Relaxed crystal structures

Zr2CBr2 (P-3m1), relaxed in rev-vdW-DF2:
{"group": "P-3m1", "cell": {"a": 3.487, "c": 9.483}, "sites": [["C", "1a", 0, 0, 0], ["Zr", "2d", "1/3", "2/3", 0.1243], ["Br", "2d", "2/3", "1/3", 0.3293]]}

ZrSBr (Pmmn), relaxed in rev-vdW-DF2:
{"group": "Pmmn", "origin": 2, "cell": {"a": 3.687, "b": 5.052, "c": 7.75}, "sites": [["Zr", "2a", 0.25, 0.25, 0.1038], ["S", "2b", 0.25, 0.75, 0.1324], ["Br", "2b", 0.25, 0.75, 0.6367]]}

ScSBr (Pmmn), relaxed in rev-vdW-DF2:
{"group": "Pmmn", "origin": 2, "cell": {"a": 3.746, "b": 5.092, "c": 7.944}, "sites": [["Sc", "2a", 0.25, 0.25, 0.1275], ["S", "2b", 0.25, 0.75, 0.0944], ["Br", "2b", 0.25, 0.75, 0.6358]]}

ZrBr (R-3m), relaxed in rev-vdW-DF2:
{"group": "R-3m", "cell": {"a": 3.504, "c": 28.16}, "sites": [["Zr", "6c", 0, 0, 0.2081], ["Br", "6c", 0, 0, 0.3912]]}
